Relaxed structures from a DFT study of Si(CH3)(N(C(CH3)(NCH3))(CH3)) adsorbed on Ir(111)

They can include metastable forms and reference structures, such as a clean host or a free molecule. Learned potentials proposed many of the starting structures, and made any amorphous part.

A slab (C5H12Ir96N2Si), relaxed in rev-vdW-DF2 with the first 64 atoms held:
116
Lattice="10.9144 0 0 -5.4572 9.4522 0 0 0 30" pbc="T T F"
Ir 1.364 0.788 6
Ir 4.093 0.788 6
Ir 6.822 0.788 6
Ir 9.55 0.788 6
Ir 0 3.151 6
Ir 2.729 3.151 6
Ir 5.457 3.151 6
Ir 8.186 3.151 6
Ir -1.364 5.514 6
Ir 1.364 5.514 6
Ir 4.093 5.514 6
Ir 6.822 5.514 6
Ir -2.729 7.877 6
Ir 0 7.877 6
Ir 2.729 7.877 6
Ir 5.457 7.877 6
Ir 0 0 8.228
Ir 2.729 0 8.228
Ir 5.457 0 8.228
Ir 8.186 0 8.228
Ir -1.364 2.363 8.228
Ir 1.364 2.363 8.228
Ir 4.093 2.363 8.228
Ir 6.822 2.363 8.228
Ir -2.729 4.726 8.228
Ir 0 4.726 8.228
Ir 2.729 4.726 8.228
Ir 5.457 4.726 8.228
Ir -4.093 7.089 8.228
Ir -1.364 7.089 8.228
Ir 1.364 7.089 8.228
Ir 4.093 7.089 8.228
Ir 0 1.575 10.456
Ir 2.729 1.575 10.456
Ir 5.457 1.575 10.456
Ir 8.186 1.575 10.456
Ir -1.364 3.938 10.456
Ir 1.364 3.938 10.456
Ir 4.093 3.938 10.456
Ir 6.822 3.938 10.456
Ir -2.729 6.301 10.456
Ir 0 6.301 10.456
Ir 2.729 6.301 10.456
Ir 5.457 6.301 10.456
Ir -4.093 8.665 10.456
Ir -1.364 8.665 10.456
Ir 1.364 8.665 10.456
Ir 4.093 8.665 10.456
Ir 1.364 0.788 12.684
Ir 4.093 0.788 12.684
Ir 6.822 0.788 12.684
Ir 9.55 0.788 12.684
Ir 0 3.151 12.684
Ir 2.729 3.151 12.684
Ir 5.457 3.151 12.684
Ir 8.186 3.151 12.684
Ir -1.364 5.514 12.684
Ir 1.364 5.514 12.684
Ir 4.093 5.514 12.684
Ir 6.822 5.514 12.684
Ir -2.729 7.877 12.684
Ir 0 7.877 12.684
Ir 2.729 7.877 12.684
Ir 5.457 7.877 12.684
Ir -1.361 2.386 14.925
Ir 1.368 2.362 14.892
Ir 4.105 2.362 14.893
Ir 6.835 2.368 14.895
Ir -2.724 4.729 14.923
Ir -0.001 4.723 14.921
Ir 2.734 4.724 14.898
Ir 5.473 4.723 14.903
Ir -1.347 7.069 14.92
Ir 1.347 7.069 14.932
Ir 4.101 7.081 14.901
Ir 6.826 7.08 14.893
Ir -5.454 9.45 14.896
Ir -2.723 9.444 14.893
Ir 0.001 9.447 14.905
Ir 2.731 9.45 14.889
Ir 0.024 1.55 17.076
Ir 8.193 1.54 17.067
Ir 2.747 1.565 17.077
Ir 5.471 1.571 17.081
Ir -1.309 3.897 17.149
Ir 1.417 3.907 17.07
Ir 4.101 3.923 17.084
Ir 2.761 6.289 17.078
Ir 5.446 6.309 17.082
Ir -2.734 6.38 17.134
Ir -4.089 8.677 17.077
Ir -1.358 8.682 17.081
Ir 1.38 8.671 17.069
Ir 4.1 8.659 17.078
Ir 6.792 3.895 17.179
Ir 0.016 6.293 17.204
Si 7.791 5.022 18.954
N -0.009 6.059 19.281
N -1.426 4.164 19.35
H 0.649 8.031 19.493
H 8.443 2.355 19.567
C -0.468 5.022 19.935
H -0.752 2.242 19.994
C 0.745 7.076 20.03
C -1.646 2.881 20.068
H 1.816 6.817 20.06
H 6.143 5.943 20.512
C 7.102 5.425 20.658
H 0.348 7.209 21.047
H 8.997 3.047 21.122
H -3.135 6.097 21.209
H 6.924 4.516 21.253
C -0.008 4.697 21.33
H 0.316 3.648 21.369
H 0.84 5.315 21.631
H -0.818 4.819 22.067

A slab (C5H12Ir96N2Si), relaxed in rev-vdW-DF2 with the first 64 atoms held:
116
Lattice="10.9144 0 0 -5.4572 9.4522 0 0 0 30" pbc="T T F"
Ir 1.364 0.788 6
Ir 4.093 0.788 6
Ir 6.822 0.788 6
Ir 9.55 0.788 6
Ir 0 3.151 6
Ir 2.729 3.151 6
Ir 5.457 3.151 6
Ir 8.186 3.151 6
Ir -1.364 5.514 6
Ir 1.364 5.514 6
Ir 4.093 5.514 6
Ir 6.822 5.514 6
Ir -2.729 7.877 6
Ir 0 7.877 6
Ir 2.729 7.877 6
Ir 5.457 7.877 6
Ir 0 0 8.228
Ir 2.729 0 8.228
Ir 5.457 0 8.228
Ir 8.186 0 8.228
Ir -1.364 2.363 8.228
Ir 1.364 2.363 8.228
Ir 4.093 2.363 8.228
Ir 6.822 2.363 8.228
Ir -2.729 4.726 8.228
Ir 0 4.726 8.228
Ir 2.729 4.726 8.228
Ir 5.457 4.726 8.228
Ir -4.093 7.089 8.228
Ir -1.364 7.089 8.228
Ir 1.364 7.089 8.228
Ir 4.093 7.089 8.228
Ir 0 1.575 10.456
Ir 2.729 1.575 10.456
Ir 5.457 1.575 10.456
Ir 8.186 1.575 10.456
Ir -1.364 3.938 10.456
Ir 1.364 3.938 10.456
Ir 4.093 3.938 10.456
Ir 6.822 3.938 10.456
Ir -2.729 6.301 10.456
Ir 0 6.301 10.456
Ir 2.729 6.301 10.456
Ir 5.457 6.301 10.456
Ir -4.093 8.665 10.456
Ir -1.364 8.665 10.456
Ir 1.364 8.665 10.456
Ir 4.093 8.665 10.456
Ir 1.364 0.788 12.684
Ir 4.093 0.788 12.684
Ir 6.822 0.788 12.684
Ir 9.55 0.788 12.684
Ir 0 3.151 12.684
Ir 2.729 3.151 12.684
Ir 5.457 3.151 12.684
Ir 8.186 3.151 12.684
Ir -1.364 5.514 12.684
Ir 1.364 5.514 12.684
Ir 4.093 5.514 12.684
Ir 6.822 5.514 12.684
Ir -2.729 7.877 12.684
Ir 0 7.877 12.684
Ir 2.729 7.877 12.684
Ir 5.457 7.877 12.684
Ir 5.466 0.017 14.917
Ir 4.122 2.349 14.934
Ir 9.535 2.342 14.927
Ir 1.367 2.357 14.892
Ir 6.828 2.354 14.921
Ir -2.725 4.719 14.89
Ir 0.005 4.725 14.895
Ir 2.736 4.732 14.897
Ir 5.46 4.725 14.899
Ir -4.091 7.09 14.895
Ir -1.355 7.091 14.891
Ir 1.379 7.093 14.896
Ir 4.094 7.099 14.9
Ir -2.722 9.449 14.906
Ir 2.728 9.448 14.924
Ir 5.452 9.449 14.89
Ir 0.038 1.576 17.065
Ir 2.723 1.569 17.071
Ir 1.377 3.931 17.08
Ir -1.346 3.951 17.073
Ir 4.097 3.956 17.078
Ir 6.834 3.976 17.068
Ir -2.714 6.297 17.08
Ir 0 6.28 17.078
Ir 2.741 6.269 17.082
Ir 5.477 6.295 17.085
Ir -1.374 8.64 17.075
Ir 1.304 8.609 17.134
Ir -4.082 8.658 17.085
Ir 5.465 1.571 17.208
Ir 8.206 1.62 17.151
Ir 4.165 8.636 17.184
Si 2.684 8.93 18.951
N 8.037 1.38 19.349
N 5.686 1.662 19.284
H 3.65 1.245 19.501
H -0.789 1.369 19.572
C 6.815 1.782 19.935
C 4.429 1.807 20.035
H -1.544 2.92 19.99
C 9.258 1.828 20.068
H 4.117 2.865 20.063
H 2.705 7.047 20.515
C 2.664 8.136 20.657
H 4.514 1.4 21.052
H 9.246 1.514 21.122
H 1.734 8.385 21.192
C 6.869 2.348 21.328
H 3.53 8.444 21.263
H 7.613 3.156 21.359
H 5.91 2.773 21.629
H 7.173 1.592 22.069

A slab (C5H12Ir96N2Si), relaxed in rev-vdW-DF2 with the first 64 atoms held:
116
Lattice="10.9144 0 0 -5.4572 9.4522 0 0 0 30" pbc="T T F"
Ir 1.364 0.788 6
Ir 4.093 0.788 6
Ir 6.822 0.788 6
Ir 9.55 0.788 6
Ir 0 3.151 6
Ir 2.729 3.151 6
Ir 5.457 3.151 6
Ir 8.186 3.151 6
Ir -1.364 5.514 6
Ir 1.364 5.514 6
Ir 4.093 5.514 6
Ir 6.822 5.514 6
Ir -2.729 7.877 6
Ir 0 7.877 6
Ir 2.729 7.877 6
Ir 5.457 7.877 6
Ir 0 0 8.228
Ir 2.729 0 8.228
Ir 5.457 0 8.228
Ir 8.186 0 8.228
Ir -1.364 2.363 8.228
Ir 1.364 2.363 8.228
Ir 4.093 2.363 8.228
Ir 6.822 2.363 8.228
Ir -2.729 4.726 8.228
Ir 0 4.726 8.228
Ir 2.729 4.726 8.228
Ir 5.457 4.726 8.228
Ir -4.093 7.089 8.228
Ir -1.364 7.089 8.228
Ir 1.364 7.089 8.228
Ir 4.093 7.089 8.228
Ir 0 1.575 10.456
Ir 2.729 1.575 10.456
Ir 5.457 1.575 10.456
Ir 8.186 1.575 10.456
Ir -1.364 3.938 10.456
Ir 1.364 3.938 10.456
Ir 4.093 3.938 10.456
Ir 6.822 3.938 10.456
Ir -2.729 6.301 10.456
Ir 0 6.301 10.456
Ir 2.729 6.301 10.456
Ir 5.457 6.301 10.456
Ir -4.093 8.665 10.456
Ir -1.364 8.665 10.456
Ir 1.364 8.665 10.456
Ir 4.093 8.665 10.456
Ir 1.364 0.788 12.684
Ir 4.093 0.788 12.684
Ir 6.822 0.788 12.684
Ir 9.55 0.788 12.684
Ir 0 3.151 12.684
Ir 2.729 3.151 12.684
Ir 5.457 3.151 12.684
Ir 8.186 3.151 12.684
Ir -1.364 5.514 12.684
Ir 1.364 5.514 12.684
Ir 4.093 5.514 12.684
Ir 6.822 5.514 12.684
Ir -2.729 7.877 12.684
Ir 0 7.877 12.684
Ir 2.729 7.877 12.684
Ir 5.457 7.877 12.684
Ir 2.735 0.012 14.905
Ir 6.813 2.348 14.92
Ir -1.362 2.366 14.89
Ir 1.371 2.374 14.894
Ir 4.093 2.355 14.886
Ir -2.726 4.731 14.9
Ir -0.001 4.74 14.884
Ir 2.731 4.717 14.925
Ir 5.44 4.707 14.93
Ir -4.089 7.085 14.904
Ir 1.375 7.068 14.908
Ir 4.099 7.064 14.898
Ir -5.455 9.447 14.904
Ir 0.01 9.45 14.901
Ir 2.738 9.438 14.892
Ir -1.353 7.131 14.957
Ir 5.56 1.514 17.116
Ir -0.014 1.554 17.075
Ir 2.666 1.571 17.092
Ir 8.226 1.56 17.073
Ir -1.365 3.933 17.076
Ir 1.279 3.901 17.13
Ir 6.867 3.935 17.076
Ir -2.714 6.308 17.092
Ir -0.003 6.304 17.087
Ir 5.497 6.293 17.087
Ir -4.101 8.641 17.082
Ir 1.436 8.604 17.074
Ir 4.111 8.635 17.084
Ir 4.192 3.865 17.155
Ir 2.758 6.285 17.203
Ir -1.348 8.716 17.203
N 4.571 0.816 18.811
Si 2.542 4.549 18.939
C 3.421 1.725 19.034
N 3.829 3.186 19.179
H 0.62 9.055 19.63
H 5.847 3.007 19.843
C 5.242 0.221 19.984
H 2.231 0.243 20.056
H 1.571 1.889 20.125
C 2.501 1.304 20.166
C 4.902 3.478 20.153
H 5.074 4.563 20.182
H -0.918 9.033 20.541
H 1.301 5.876 20.582
H 5.637 0.999 20.656
C 2.162 5.197 20.661
H 3.013 5.762 21.07
H 2.968 1.451 21.157
H 4.609 3.13 21.158
H 1.916 4.372 21.347

A slab (C5H12Ir96N2Si), relaxed in rev-vdW-DF2 with the first 64 atoms held:
116
Lattice="10.9144 0 0 -5.4572 9.4522 0 0 0 30" pbc="T T F"
Ir 1.364 0.788 6
Ir 4.093 0.788 6
Ir 6.822 0.788 6
Ir 9.55 0.788 6
Ir 0 3.151 6
Ir 2.729 3.151 6
Ir 5.457 3.151 6
Ir 8.186 3.151 6
Ir -1.364 5.514 6
Ir 1.364 5.514 6
Ir 4.093 5.514 6
Ir 6.822 5.514 6
Ir -2.729 7.877 6
Ir 0 7.877 6
Ir 2.729 7.877 6
Ir 5.457 7.877 6
Ir 0 0 8.228
Ir 2.729 0 8.228
Ir 5.457 0 8.228
Ir 8.186 0 8.228
Ir -1.364 2.363 8.228
Ir 1.364 2.363 8.228
Ir 4.093 2.363 8.228
Ir 6.822 2.363 8.228
Ir -2.729 4.726 8.228
Ir 0 4.726 8.228
Ir 2.729 4.726 8.228
Ir 5.457 4.726 8.228
Ir -4.093 7.089 8.228
Ir -1.364 7.089 8.228
Ir 1.364 7.089 8.228
Ir 4.093 7.089 8.228
Ir 0 1.575 10.456
Ir 2.729 1.575 10.456
Ir 5.457 1.575 10.456
Ir 8.186 1.575 10.456
Ir -1.364 3.938 10.456
Ir 1.364 3.938 10.456
Ir 4.093 3.938 10.456
Ir 6.822 3.938 10.456
Ir -2.729 6.301 10.456
Ir 0 6.301 10.456
Ir 2.729 6.301 10.456
Ir 5.457 6.301 10.456
Ir -4.093 8.665 10.456
Ir -1.364 8.665 10.456
Ir 1.364 8.665 10.456
Ir 4.093 8.665 10.456
Ir 1.364 0.788 12.684
Ir 4.093 0.788 12.684
Ir 6.822 0.788 12.684
Ir 9.55 0.788 12.684
Ir 0 3.151 12.684
Ir 2.729 3.151 12.684
Ir 5.457 3.151 12.684
Ir 8.186 3.151 12.684
Ir -1.364 5.514 12.684
Ir 1.364 5.514 12.684
Ir 4.093 5.514 12.684
Ir 6.822 5.514 12.684
Ir -2.729 7.877 12.684
Ir 0 7.877 12.684
Ir 2.729 7.877 12.684
Ir 5.457 7.877 12.684
Ir 2.738 0.017 14.907
Ir 5.462 0.026 14.935
Ir 6.805 2.344 14.921
Ir -1.36 2.359 14.898
Ir 1.389 2.358 14.914
Ir 4.09 2.368 14.905
Ir 0.005 4.725 14.884
Ir 2.725 4.725 14.913
Ir 5.445 4.713 14.916
Ir 8.183 4.714 14.893
Ir -4.093 7.09 14.897
Ir -1.353 7.088 14.894
Ir 1.37 7.077 14.904
Ir 4.095 7.076 14.896
Ir 2.732 9.442 14.896
Ir -5.452 9.45 14.907
Ir 0 1.552 17.088
Ir 8.217 1.558 17.076
Ir -1.379 3.93 17.075
Ir 1.274 3.899 17.121
Ir 4.15 3.943 17.1
Ir 6.85 3.944 17.069
Ir -2.724 6.289 17.082
Ir -0.019 6.302 17.077
Ir 5.495 6.319 17.077
Ir -1.371 8.617 17.057
Ir 1.396 8.632 17.082
Ir 4.1 8.647 17.088
Ir -4.084 8.664 17.082
Ir 5.494 1.523 17.22
Ir 2.735 1.589 17.213
Ir 2.749 6.322 17.193
Si 2.337 4.796 18.963
N 4.81 1.5 19.091
C 3.534 2.124 19.178
N 3.766 3.627 19.174
H 6.25 0.232 19.9
H 5.771 3.592 19.895
H 4.932 5.159 20.032
H -0.865 9.033 20.006
C 5.201 0.504 20.075
C 4.809 4.071 20.128
H 1.634 2.166 20.18
H 2.463 0.605 20.286
C 2.617 1.692 20.307
H 0.853 5.959 20.53
C 1.742 5.327 20.664
H 5.097 0.917 21.093
H 4.506 3.825 21.16
H 2.514 5.915 21.183
H 3.024 1.975 21.296
H 1.475 4.458 21.285
